Relaxed surfaces of MnAlGe (P4/nmm)

Miller indices refer to the conventional cell with roughly a = 3.9 Å, c = 5.9 Å. A slab's termination, or an adsorbate's site, needn't be the most stable one. Unless it was free, the lattice is the bulk crystal's, which may come from another functional.

A (302) slab (18 Al, 18 Ge and 18 Mn atoms, net moment 54.4 μB), relaxed in r2SCAN:
54
Lattice="3.8587 0 0 0 19.5335 0 0 0 24.4739" pbc="T T F"
Mn 1.929 18.954 7.005
Ge 1.929 4.366 7.062
Ge 0 0.902 7.595
Mn 0 5.783 7.771
Al 1.929 14.148 7.797
Al 0 9.365 7.919
Ge 1.929 16.613 7.933
Mn 1.929 11.474 8.283
Al 1.929 7.278 8.526
Al 0 3.233 8.63
Mn 0 18.067 8.822
Ge 0 13.072 9.009
Al 1.929 0.257 9.489
Mn 1.929 4.81 9.643
Al 0 15.604 9.708
Ge 1.929 9.423 9.812
Mn 0 10.934 10.35
Ge 0 6.325 10.356
Mn 1.929 17.251 10.529
Ge 1.929 2.489 10.601
Al 1.929 12.568 10.976
Ge 0 18.83 11.221
Mn 0 3.982 11.371
Al 0 8.536 11.499
Ge 1.929 14.952 11.68
Al 1.929 5.617 12.164
Mn 1.929 10.217 12.232
Mn 0 16.495 12.242
Al 0 1.562 12.31
Ge 0 11.76 12.794
Al 1.929 18.176 12.975
Mn 1.929 3.196 13.103
Ge 1.929 7.882 13.253
Al 0 14.144 13.498
Ge 0 4.689 13.873
Mn 0 9.461 13.945
Ge 1.929 0.854 14.118
Mn 1.929 15.778 14.124
Ge 0 17.289 14.662
Mn 0 2.368 14.831
Al 1.929 11.108 14.766
Al 0 6.921 14.985
Ge 1.929 13.64 15.464
Mn 1.929 8.645 15.652
Al 1.929 3.946 15.844
Al 0 19.434 15.948
Mn 0 15.238 16.191
Ge 0 10.099 16.541
Al 1.929 17.347 16.555
Mn 1.929 1.395 16.703
Al 0 12.564 16.677
Ge 1.929 6.277 16.879
Ge 0 2.812 17.412
Mn 0 7.758 17.469

A (203) slab (16 Al, 16 Ge and 16 Mn atoms, net moment 46.3 μB), relaxed in r2SCAN:
48
Lattice="3.8587 0 0 0 16.6468 0 0 0 25.3719" pbc="T T F"
Al 0 7.028 7.095
Mn 1.929 15.038 7.093
Ge 1.929 12.481 7.386
Ge 0 16.354 8.094
Al 1.929 8.542 8.241
Mn 1.929 5.796 8.404
Ge 1.929 3.277 8.636
Al 0 11.088 8.598
Mn 0 13.729 8.592
Al 0 1.704 9.723
Ge 0 6.921 9.735
Al 1.929 15.212 9.724
Mn 0 4.336 9.856
Mn 1.929 12.529 10.042
Ge 1.929 10.057 10.244
Al 1.929 5.621 11.136
Ge 0 13.758 11.14
Mn 1.929 2.941 11.225
Ge 1.929 0.431 11.365
Mn 0 11.24 11.42
Al 0 8.646 11.529
Ge 0 4.17 12.413
Mn 0 1.627 12.547
Al 1.929 12.521 12.657
Al 0 15.68 12.715
Mn 1.929 9.927 12.825
Ge 1.929 7.384 12.959
Al 1.929 2.908 13.842
Mn 1.929 0.314 13.952
Ge 0 11.122 14.007
Mn 0 8.613 14.147
Al 0 5.933 14.236
Ge 1.929 14.443 14.232
Ge 0 1.497 15.127
Mn 0 15.672 15.33
Mn 1.929 7.217 15.516
Ge 1.929 4.633 15.637
Al 1.929 9.85 15.648
Al 0 12.989 15.648
Ge 0 8.277 16.736
Al 1.929 0.466 16.774
Mn 1.929 14.472 16.78
Mn 0 5.758 16.968
Al 0 3.012 17.131
Ge 1.929 11.847 17.278
Ge 0 15.719 17.986
Al 1.929 4.526 18.277
Mn 0 13.162 18.279

A (102) slab (10 Al, 10 Ge and 10 Mn atoms, net moment 27.3 μB), relaxed in r2SCAN:
30
Lattice="3.8587 0 0 0 9.764 0 0 0 25.2182" pbc="T T F"
Ge 1.929 2.544 7.119
Mn 1.929 5.04 7.326
Al 1.929 7.716 7.574
Al 0 1.061 8.158
Mn 0 3.596 8.534
Ge 0 6.166 8.451
Ge 1.929 9.369 9.444
Mn 1.929 2.112 9.706
Al 1.929 4.721 9.939
Al 0 7.721 10.528
Mn 0 0.598 10.814
Ge 0 3.133 11.022
Ge 1.929 6.304 11.851
Mn 1.929 8.851 12.003
Al 1.929 1.697 12.268
Al 0 4.721 12.95
Mn 0 7.331 13.215
Ge 0 0.114 13.367
Ge 1.929 3.285 14.196
Mn 1.929 5.82 14.404
Al 1.929 8.461 14.69
Al 0 1.697 15.279
Mn 0 4.306 15.512
Ge 0 6.813 15.775
Mn 1.929 2.822 16.685
Ge 1.929 0.252 16.767
Al 1.929 5.357 17.06
Al 0 8.466 17.644
Mn 0 1.378 17.892
Ge 0 3.874 18.099
